Relaxed surfaces of Sb2Sr7Sn23O32 (P1)

Miller indices refer to the conventional cell with roughly a = 9.8 Å, b = 9.7 Å, c = 23.8 Å, alpha = 52.4°, beta = 127.4°, gamma = 92.4°. A slab's termination, or an adsorbate's site, needn't be the most stable one. Unless it was free, the lattice is the bulk crystal's, which may come from another functional.

A (100) slab (64 O, 4 Sb, 46 Sn and 14 Sr atoms), relaxed in r2SCAN with the first 43 atoms held:
128
Lattice="9.6976 0 0 4.8018 18.7833 0 0 0 28.4689" pbc="T T F"
Sn 9.661 9.366 11.95
Sn 5.829 13.992 11.924
Sn 10.266 2.427 11.974
Sn 3.063 11.794 12
Sn 3.332 4.494 12.112
Sn 6.748 7.132 12.143
Sn 9.163 16.506 12.135
O 12.516 13.75 12.662
O 10.106 4.294 12.83
O 4.783 11.181 12.947
O 8.983 18.434 12.878
O 2.265 1.957 13.135
O 6.568 8.942 13.143
O 8.448 6.683 13.315
O 10.77 16.066 13.365
Sn 2.549 0.143 14.106
Sn 11.109 14.126 14.115
Sn 8.632 4.836 14.173
Sn 4.904 9.6 14.206
Sn 5.434 2.388 14.263
Sn 1.821 7.04 14.354
Sn 7.79 11.883 14.355
Sn 4.265 16.396 14.35
O 4.04 1.15 15.247
Sr 8.162 8.456 15.207
Sn 11.082 10.465 15.192
Sn 8.709 1.047 15.274
Sr 2.136 3.497 15.342
O 10.273 5.603 15.288
Sn 5.093 5.863 15.294
O 6.39 10.607 15.347
O 12.68 14.985 15.333
Sr 10.473 17.668 15.339
Sn 7.508 15.363 15.441
O 12.954 17.849 15.441
O 4.747 3.84 15.572
O 6.756 1.629 15.654
O 10.751 8.394 15.701
O 9.113 10.925 15.668
O 3.18 6.372 15.804
Sb 3.907 12.786 15.772
O 7.598 13.329 15.756
O 5.613 16.078 15.858
Sn 10.651 14.055 7.603
Sn 7.102 18.677 7.668
Sn 8.042 4.69 7.833
Sn 4.631 9.346 7.782
Sb 3.011 6.121 8.459
O 3.536 10.973 8.587
Sn 4.324 12.863 8.635
Sn 10.384 17.507 8.638
Sn 1.799 3.326 8.728
O 9.666 12.632 8.7
O 9.617 15.591 8.679
O 6.122 17.202 8.704
O 1.294 1.312 8.839
Sr 7.182 15.002 8.833
Sr 8.469 1.421 8.947
O 6.889 3.327 8.857
O 3.229 8.232 8.885
Sn 7.897 8.238 8.875
Sr 10.862 10.351 8.864
O 12.279 13.914 8.897
O 8.675 18.514 9.041
O 9.546 3.789 9.11
O 7.854 6.207 9.218
O 6.04 9.112 9.28
O 13.351 18.026 10.451
O 2.864 6.062 10.624
O 10.908 8.482 10.62
O 7.286 13.238 10.568
O 5.295 15.496 10.622
O 6.581 1.334 10.721
Sr 9.889 5.924 10.699
O 9.076 10.839 10.658
Sn 9.349 12.909 10.731
Sn 5.734 17.544 10.687
O 2.06 3.323 10.839
O 4.536 12.706 10.751
Sr 12.487 15.332 10.788
Sr 3.907 1.283 10.894
Sn 6.725 3.617 10.862
O 10.733 17.334 10.853
O 4.714 3.577 10.964
Sn 3.228 8.149 10.984
O 8.151 8.223 10.983
Sr 6.505 10.705 11.084
Sb 12.004 18.619 11.777
O 8.055 6.507 17.005
O 1.981 1.677 17.114
O 10.477 15.657 17.099
Sr 7.008 3.548 17.329
O 9.526 3.875 17.334
Sr 3.314 8.442 17.304
O 6.016 8.592 17.281
O 11.302 10.587 17.333
O 4.249 10.964 17.279
Sr 9.517 13.062 17.32
O 8.536 18.016 17.287
O 9.025 1.027 17.354
Sn 3.968 1.254 17.368
O 5.489 5.823 17.395
Sn 10.024 5.871 17.361
Sn 6.289 10.752 17.413
O 12.249 13.256 17.397
Sn 12.481 15.362 17.425
O 7.711 15.42 17.524
Sr 5.961 17.767 17.598
Sb 6.712 7.104 18.337
Sn 3.857 4.882 18.448
Sn 9.81 9.565 18.387
Sn 7.497 0.084 18.457
Sn 10.26 2.341 18.542
Sn 6.304 14.291 18.617
Sn 9.202 16.487 18.579
Sn 12.543 11.622 18.751
O 3.636 6.757 19.247
O 7.208 1.958 19.254
O 11.491 8.831 19.336
O 9.709 11.394 19.322
O 5.477 4.125 19.439
O 8.082 13.599 19.442
O 6.015 16.132 19.537
O 13.903 18.223 19.538
Sn 5.448 2.266 20.204
Sn 1.86 7.027 20.196
Sn 8.041 11.835 20.36
Sn 4.236 16.421 20.415

A (100) slab (64 O, 4 Sb, 46 Sn and 14 Sr atoms), relaxed in r2SCAN with the first 46 atoms held:
128
Lattice="9.6976 0 0 4.8018 18.7833 0 0 0 29.5964" pbc="T T F"
O 8.206 8.175 12.112
Sr 6.421 10.637 12.195
Sb 11.992 18.734 12.856
Sn 10.266 2.427 13.101
Sn 9.661 9.366 13.077
Sn 3.063 11.794 13.128
Sn 5.829 13.992 13.052
Sn 3.332 4.494 13.239
Sn 6.748 7.132 13.27
Sn 9.163 16.506 13.262
O 12.516 13.75 13.789
O 10.106 4.294 13.958
O 8.983 18.434 14.006
O 4.783 11.181 14.075
O 2.265 1.957 14.263
O 6.568 8.942 14.27
O 8.448 6.683 14.442
O 10.77 16.066 14.493
Sn 2.549 0.143 15.233
Sn 11.109 14.126 15.243
Sn 8.632 4.836 15.3
Sn 4.904 9.6 15.334
Sn 5.434 2.388 15.39
Sn 1.821 7.04 15.482
Sn 7.79 11.883 15.483
Sn 4.265 16.396 15.478
Sr 8.162 8.456 16.334
Sn 11.082 10.465 16.319
Sn 8.709 1.047 16.402
O 4.04 1.15 16.374
O 10.273 5.603 16.415
Sn 5.093 5.863 16.421
Sr 2.136 3.497 16.469
O 6.39 10.607 16.474
O 12.68 14.985 16.46
Sr 10.473 17.668 16.466
Sn 7.508 15.363 16.568
O 12.954 17.849 16.568
O 4.747 3.84 16.7
O 6.756 1.629 16.781
O 10.751 8.394 16.828
O 9.113 10.925 16.796
O 3.18 6.372 16.931
Sb 3.907 12.786 16.9
O 7.598 13.329 16.884
O 5.613 16.078 16.986
O 7.862 14.272 8.227
O 9.365 0.077 8.3
O 11.641 9.227 8.28
Sn 7.641 12.387 8.573
Sn 10.626 14.076 8.696
Sn 1.973 0.038 8.795
Sn 13.707 17.032 8.799
Sn 8.17 4.786 8.859
Sn 11.389 7.421 8.872
Sn 4.701 9.278 8.897
Sn 1.922 3.323 9.782
O 9.435 12.632 9.773
Sn 4.35 12.707 9.842
O 6.938 3.459 9.875
O 5.826 17.193 9.862
Sn 10.375 17.583 9.878
Sr 8.566 1.565 9.993
O 3.555 7.767 10.015
Sn 8.031 8.283 9.997
Sr 11.067 10.686 10.004
O 9.685 3.923 10.12
O 3.87 10.727 10.142
O 12.1 13.309 10.112
O 10.156 15.529 10.112
Sr 7.567 15.474 10.172
Sb 4.363 5.654 10.295
O 8.056 6.245 10.286
O 1.485 1.277 10.391
O 6.15 8.992 10.404
O 8.471 18.001 10.369
O 13.306 18.115 11.482
O 7.248 13.288 11.617
O 10.983 8.545 11.655
O 6.464 1.385 11.76
O 4.609 3.734 11.765
O 8.981 10.851 11.844
Sr 12.281 15.154 11.795
O 5.117 15.517 11.846
Sr 3.73 1.211 11.919
Sn 6.676 3.663 11.873
Sr 9.899 5.849 11.887
O 2.978 6.068 11.889
O 4.549 12.733 11.94
Sn 9.254 12.894 11.898
O 2.011 3.446 11.973
O 10.764 17.38 12.039
Sn 5.59 17.542 11.953
Sn 3.292 8.194 12.08
O 1.952 1.717 18.169
O 7.983 6.718 18.181
Sr 9.585 13.405 18.246
O 10.512 15.818 18.231
Sr 3.334 8.637 18.279
O 5.933 8.648 18.311
O 4.206 11.108 18.283
O 9.01 0.99 18.438
Sr 6.954 3.525 18.392
O 12.145 13.287 18.432
O 8.466 18.024 18.432
Sn 3.906 1.341 18.519
O 9.375 3.995 18.462
Sn 9.903 5.97 18.506
O 11.334 10.392 18.513
Sn 6.218 10.774 18.534
Sn 12.503 15.413 18.522
O 5.542 5.618 18.562
O 7.842 15.214 18.701
Sr 5.873 18.012 18.662
Sn 9.412 10.156 19.343
Sn 3.543 5.437 19.434
Sb 6.429 7.178 19.519
Sn 6.108 14.299 19.471
Sn 9.171 16.598 19.718
Sn 7.454 0.39 19.801
Sn 9.906 2.493 19.827
Sn 12.178 11.766 19.931
O 4.147 7.224 20.023
O 9.964 11.938 20.074
O 7.76 2.318 20.3
O 5.846 16.108 20.361
O 13.917 18.315 20.712
Sn 13.906 16.496 21.491

A (110) slab (64 O, 4 Sb, 46 Sn and 14 Sr atoms), relaxed in r2SCAN with the first 44 atoms held:
128
Lattice="14.0733 0 0 6.0417 12.6953 0 0 0 28.7812" pbc="T T F"
O 1.705 2.595 12.765
O 16.801 12.183 12.804
O 6.758 5.894 12.94
O 14.275 10.566 12.908
O 13.008 1.319 13.014
O 4.118 4.407 12.98
O 9.214 7.63 12.99
Sn 13.952 8.494 13.023
O 11.901 8.988 13.001
Sb 11.98 11.131 12.954
Sn 3.749 2.329 13.055
Sb 18.742 12.062 13.063
Sr 15.908 5.495 13.235
Sn 8.79 5.592 13.231
O 4.329 7.204 13.244
Sr 6.758 8.584 13.2
O 8.322 0.738 13.292
Sr 10.591 2.361 13.294
O 13.652 4.161 13.261
O 9.666 10.481 13.281
Sn 14.344 2.414 14.257
Sn 5.227 5.545 14.302
Sn 15.215 11.808 14.287
Sn 12.418 5.42 14.436
Sn 17.357 8.631 14.391
Sn 10.275 8.727 14.39
Sn 8.443 11.805 14.445
Sn 7.243 2.168 14.46
O 7.434 10.096 15.058
O 11.686 3.696 15.287
O 16.551 6.97 15.332
O 9.063 2.223 15.498
O 4.975 8.594 15.572
O 14.073 5.349 15.721
O 6.64 0.764 15.785
O 9.833 11.624 15.938
Sn 9.838 3.937 16.378
Sn 5.892 10.247 16.423
Sn 14.856 7.059 16.52
Sn 11.732 0.772 16.631
Sn 4.782 0.594 16.659
Sn 7.778 7.165 16.696
Sn 2.815 3.923 16.805
Sn 12.857 10.253 16.809
Sn 16.137 10.906 7.538
Sn 14.065 2.786 8.194
Sn 5.207 5.856 8.232
Sn 10.131 8.976 8.202
O 15.003 9.916 8.821
O 13.557 0.97 8.91
O 1.802 2.5 9.026
O 4.517 4.152 8.994
O 11.93 8.596 9.047
O 9.538 7.268 9.067
O 17.241 11.549 9.089
O 6.936 5.457 9.195
Sn 13.013 10.26 9.614
Sn 11.785 0.661 9.856
Sn 4.707 0.878 9.865
Sn 14.758 7.16 9.896
Sn 2.767 4.003 10.013
Sn 9.822 3.953 10.115
Sn 7.816 7.048 10.113
Sn 5.859 10.305 10.097
Sr 1.185 0.931 10.906
O 3.813 2.485 10.976
Sr 11.204 7.234 11.044
O 13.878 8.794 10.951
O 9.361 12.499 11.03
Sr 6.221 3.924 11.108
O 8.955 5.613 11.137
Sn 4.15 7.278 11.145
Sr 16.199 10.258 11.054
O 19.085 12.086 11.102
Sn 8.147 0.802 11.153
O 6.222 1.415 11.191
Sn 13.238 4.092 11.191
O 13.491 6.114 11.214
Sn 9.306 10.491 11.154
O 8.701 2.801 11.408
O 16.213 7.527 11.435
O 4.542 9.295 11.356
O 11.263 4.199 11.639
O 7.273 10.508 11.621
Sr 4.277 7.102 17.493
O 10.749 2.366 17.638
O 6.933 8.912 17.646
Sr 8.306 0.794 17.658
Sr 13.197 3.833 17.671
O 16.101 5.787 17.812
Sn 1.136 0.824 17.891
Sn 6.335 4.074 17.927
O 6.429 6.125 17.858
Sr 9.351 10.144 17.869
O 11.941 11.935 17.856
Sn 11.208 7.053 17.975
O 9.269 7.65 18.031
Sn 16.307 10.266 17.974
O 16.702 12.317 17.969
O 13.174 1.178 18.088
O 1.576 2.887 18.067
O 11.735 9.113 18.108
O 4.243 4.113 18.276
O 14.305 10.579 18.298
O 13.91 5.346 19.549
O 4.656 8.397 19.503
O 11.35 4.137 19.608
O 9.697 11.915 19.643
Sr 3.567 2.157 19.67
O 8.813 2.461 19.739
Sr 18.691 11.958 19.697
Sn 10.899 2.154 19.753
Sb 15.795 5.637 19.787
Sn 6.706 8.599 19.791
O 6.746 10.73 19.845
Sb 8.727 4.679 19.85
Sr 13.476 8.816 19.877
O 1.381 0.852 19.957
O 5.87 1.234 19.971
O 6.663 4.035 20.028
O 11.718 7.105 19.993
O 15.711 7.595 20.003
O 16.78 10.399 19.993
Sn 11.73 11.867 19.954
Sn 12.255 5.409 20.974
Sn 17.324 8.699 20.982
Sn 8.06 11.884 20.987
Sn 7.162 2.362 21.173

A (210) slab (96 O, 6 Sb, 69 Sn and 21 Sr atoms), relaxed in r2SCAN with the first 64 atoms held:
192
Lattice="14.3682 0 0 -4.5157 21.6497 0 0 0 25.3038" pbc="T T F"
Sr -0.932 8.594 11.543
O 9.833 0.512 11.607
Sr 10.966 3.001 11.624
O 0.418 11.488 11.581
O 12.307 6.158 11.736
Sr 8.106 7.536 11.691
O 9.678 10.719 11.719
Sr 10.835 13.071 11.736
O -2.375 15.864 11.686
Sr -1.097 18.348 11.714
Sr 3.928 19.378 11.658
Sn 7.176 21.145 11.715
Sb 6.421 1.678 11.827
O 7.079 4.943 11.772
Sn 2.247 10.406 11.767
Sn 7.63 11.243 11.848
Sn 10.028 16.624 11.768
O 2.824 16.75 11.812
O 0.263 21.544 11.757
Sn 2.714 0.474 11.85
Sn -0.186 5.001 11.909
Sn 5.078 5.69 11.862
Sr 1.524 14.002 11.935
Sn 4.734 15.804 11.916
O 9.728 5.269 12.56
O 10.551 8.058 12.562
O -2.137 10.615 12.552
O -1.183 13.485 12.612
O 1.306 18.977 12.617
O 8.452 2.554 12.659
O 0.208 16.177 12.654
O 1.054 9.087 12.845
O -2.109 20.324 12.841
O 2.766 21.606 12.773
O 6.113 19.901 12.967
O 13.026 3.732 13.074
O 7.43 9.643 13.125
O 2.544 11.962 13.079
O 9.703 15.049 13.076
O 11.979 0.916 13.247
O 5.967 7.009 13.227
O 3.791 14.54 13.267
O -3.575 17.825 13.261
O 4.616 4.516 13.443
Sb 11.151 6.354 13.364
O 8.333 12.419 13.434
O 0.141 6.316 13.474
Sn 5.398 8.993 13.454
Sn 10.516 9.957 13.52
Sn -0.586 11.652 13.475
O 5.008 17.214 13.465
Sn -3.995 19.838 13.528
Sn 9.064 0.761 13.566
O 3.166 1.454 13.591
Sn 13.787 1.858 13.641
Sn 7.985 4.369 13.562
Sn 7.809 14.389 13.595
Sn -1.448 15.304 13.558
Sn 1.766 17.179 13.591
Sn 0.986 20.752 13.636
Sn 1.93 7.414 13.661
Sn 4.355 12.591 13.73
Sn 6.829 18.112 13.711
Sn 2.857 3.491 13.761
Sb 5.357 13.477 6.765
Sn 5.615 2.198 7.757
O 3.695 2.938 7.795
O 8.926 14.14 7.765
O 13.251 2.645 7.924
Sn 11.252 3.096 7.948
O 1.308 7.799 7.916
Sn -0.643 8.418 7.871
O 3.707 12.812 7.868
Sn 10.651 13.048 7.868
O 6.244 18.663 7.913
O -2.824 19.831 7.924
Sr 2.384 0.723 7.992
O 6.393 8.539 7.986
Sn 1.861 13.895 7.973
Sn -1.15 18.547 8.004
Sn 4.237 19.096 7.988
Sn 8.244 7.623 8.071
Sr 7.284 10.973 8.068
Sr 9.792 16.536 8.086
Sr 0.196 4.749 8.241
Sr 4.989 5.944 8.233
Sr 2.634 10.129 8.188
Sr 7.292 20.841 8.235
O 6.26 13.241 8.65
O 4.679 0.629 8.828
O 8.889 18.85 8.755
O 9.715 21.621 8.797
O 2.574 5.331 8.871
O 1.323 12.112 8.902
O 7.575 16.175 8.871
O 3.815 8.005 8.995
O 9.6 11.613 8.957
O 1.29 2.642 9.087
O 6.009 3.826 9.057
O -1.123 6.767 9.1
O 4.95 10.692 9.072
O -2.313 17.164 9.09
O 10.954 1.419 9.156
O 7.336 6.315 9.386
O 4.952 20.492 9.442
O -0.097 9.635 9.477
Sn 7.882 14.286 9.548
O 11.033 14.347 9.52
Sb -3.994 19.871 9.506
Sn 8.953 0.813 9.612
O 11.769 4.246 9.644
O 8.596 8.984 9.637
O 3.903 17.821 9.585
Sn 13.863 1.835 9.744
Sn 3.103 3.478 9.727
Sn 11.36 6.235 9.744
Sn 2.077 7.16 9.746
Sn -0.514 11.646 9.697
O 2.435 14.815 9.743
Sn 6.906 17.875 9.685
O -0.641 19.584 9.72
Sn 7.826 4.347 9.837
Sn 10.403 9.943 9.844
Sn 4.586 12.589 9.838
Sn -1.546 15.334 9.789
Sn 2.083 16.881 9.819
Sn 1.044 20.765 9.844
Sn 5.469 8.86 9.859
Sn 8.044 7.785 15.403
O 6.196 8.78 15.434
Sr 9.956 16.73 15.421
O -3.131 19.686 15.444
O 12.966 2.386 15.529
Sr -0.104 4.837 15.515
Sr 4.807 5.874 15.51
Sr 7.257 11.25 15.484
O 8.758 14.37 15.522
Sr 4.677 15.587 15.52
O 3.749 3.23 15.639
O 1.297 8.071 15.609
O 3.604 13.061 15.638
Sn 10.57 13.21 15.572
Sn -1.295 18.639 15.582
O 6.17 18.84 15.569
Sn 4.145 19.428 15.648
Sr 7.183 21.285 15.563
Sr 2.416 0.515 15.742
Sn 5.66 2.305 15.731
Sn 11.047 3.245 15.69
Sn -0.748 8.757 15.761
Sb 2.972 9.765 15.926
Sn 1.584 13.617 16.017
O 6.271 13.433 16.376
O 2.205 5.417 16.476
O 6.98 16.187 16.549
O 8.765 18.62 16.521
O 9.497 21.61 16.528
O 1.182 2.594 16.582
O 7.01 6.547 16.698
O 3.793 7.996 16.709
O 8.434 9.318 16.728
O 9.439 11.923 16.715
O -2.351 17.31 16.744
O 3.848 17.722 16.745
O 2.559 15.25 16.849
O 10.709 1.62 16.892
O 5.98 4.004 16.879
O 12.071 4.597 16.865
O -0.767 6.928 16.923
O 4.746 10.655 16.86
O 10.99 14.717 16.897
O -0.922 20.125 16.938
O 4.583 1.052 16.986
Sn 10.258 10.095 17.032
Sn 1.932 17.131 17
O 4.979 20.775 16.961
Sn 7.807 4.74 17.108
O -0.352 10.13 17.141
Sb 7.67 14.458 17.216
Sn 13.802 1.82 17.444
Sn -1.631 15.54 17.378
Sn 6.954 18.115 17.422
Sn 10.22 19.817 17.37
Sn 2.761 3.623 17.475
Sn 1.85 7.168 17.508
Sn 5.623 8.808 17.533
Sn 0.828 20.912 17.461
Sn 8.953 0.928 17.608
O 1.963 12.43 17.628
Sn 4.236 12.59 17.635
Sn 11.966 6.291 17.9
Sn 1.257 10.541 18.303

A (010) slab (64 O, 4 Sb, 46 Sn and 14 Sr atoms), relaxed in r2SCAN with the first 38 atoms held:
128
Lattice="9.7124 0 0 4.8888 18.8279 0 0 0 28.6549" pbc="T T F"
Sn 11.499 7.043 11.959
Sb 13.78 16.3 12.015
O 5.618 0.41 12.815
O 8.153 10.073 12.9
O 6.321 12.259 12.914
O 4.409 14.572 12.879
O 2.015 5.251 12.982
O 3.834 2.832 13.134
O 9.865 7.608 13.144
O 12.371 16.858 13.285
Sn 3.655 4.647 14.108
Sn 9.783 9.418 14.148
Sn 6.166 13.981 14.07
Sn 12.096 18.811 14.082
Sn 3.24 11.76 14.237
Sn 0.678 2.355 14.286
Sn 6.68 7.194 14.301
Sn 9.241 16.538 14.272
Sb 6.69 10.473 14.418
Sr 4 1.255 15.121
Sr 10.143 5.842 15.09
O 2.115 3.617 15.224
O 8.057 8.618 15.175
O 4.678 13.018 15.172
O 10.478 18 15.2
Sn 7.188 3.704 15.267
Sn 3.454 8.31 15.294
Sn 9.651 13.104 15.262
Sr 12.626 15.175 15.313
Sn 5.903 17.63 15.257
O 7.617 5.719 15.478
O 1.37 0.86 15.55
O 3.558 10.335 15.639
O 11.668 12.715 15.568
O 10.029 15.161 15.563
O 7.863 17.157 15.682
O 9.117 3.13 15.767
O 5.352 7.634 15.809
Sn 3.88 4.673 7.741
Sn 9.793 9.455 7.671
Sn 6.19 14.077 7.712
Sn 12.477 18.766 7.698
Sn 6.515 10.578 8.592
O 9.08 0.913 8.672
Sn 4.184 1.137 8.72
Sn 10.177 6.011 8.684
O 5.018 6.06 8.733
O 10.767 10.977 8.675
O 7.291 12.531 8.685
Sr 9.733 13.154 8.747
Sn 12.638 15.212 8.686
O 7.21 15.538 8.728
O 13.429 17.053 8.658
O 10.816 8.048 8.805
Sr 6.064 17.949 8.835
Sr 3.569 8.014 8.929
O 6.06 0.304 9.108
O 4.232 3.143 9.095
O 2.372 5.376 9.075
O 8.245 9.625 9.082
O 4.635 14.173 9.119
O 3.503 10.212 10.395
O 9.619 14.975 10.475
O 1.266 0.872 10.64
Sn 8.941 1.376 10.649
O 9.511 3.35 10.553
O 7.349 5.736 10.648
Sn 11.179 10.623 10.647
O 11.561 12.725 10.633
Sn 5.338 5.776 10.727
O 5.496 7.951 10.678
O 6.221 10.762 10.729
Sn 7.57 15.336 10.73
O 7.89 17.372 10.695
Sr 2.272 3.481 10.769
O 9.989 6.15 10.839
O 3.988 1.137 10.853
Sr 8.126 8.032 10.915
Sr 4.369 12.672 10.93
O 12.327 15.517 10.892
Sr 10.432 17.576 10.88
Sn 7.868 11.756 11.549
Sn 8.69 4.727 11.798
Sn 4.831 9.46 11.811
Sn 5.462 2.271 11.853
Sn 10.882 14.173 11.903
Sn 2.551 0.095 11.989
O 10.218 7.649 16.784
O 12.748 17.33 16.82
O 4.224 3.046 16.996
O 4.919 15.073 16.965
O 6.966 12.956 17.08
O 2.628 5.582 17.245
O 6.369 0.976 17.255
Sr 8.899 1.039 17.304
Sn 2.282 3.574 17.307
Sn 8.402 8.469 17.282
O 9.079 10.358 17.342
Sn 4.969 13.033 17.291
Sn 10.783 17.771 17.291
O 6.845 3.824 17.395
O 3.202 8.356 17.394
O 9.628 13.085 17.388
Sr 7.839 15.282 17.404
O 5.704 17.708 17.382
Sr 5.137 5.859 17.465
Sr 11.513 10.844 17.454
Sn 4.894 9.38 18.229
Sb 8.414 4.654 18.299
Sn 13.957 16.461 18.325
Sn 11.51 7.144 18.355
Sn 8.182 11.915 18.447
Sn 11.056 14.243 18.445
Sn 7.223 18.694 18.428
Sn 5.543 2.385 18.475
O 8.746 2.943 19.186
O 5.257 7.598 19.229
O 0.737 0.758 19.349
O 7.102 5.508 19.447
O 3.443 10.275 19.358
O 11.512 12.503 19.386
O 9.41 14.9 19.43
O 7.424 16.863 19.458
Sn 0.862 2.605 20.1
Sn 7.078 7.469 20.076
Sn 3.622 12.102 20.171
Sb 6.293 15.419 20.557
Sn 9.046 16.323 20.814
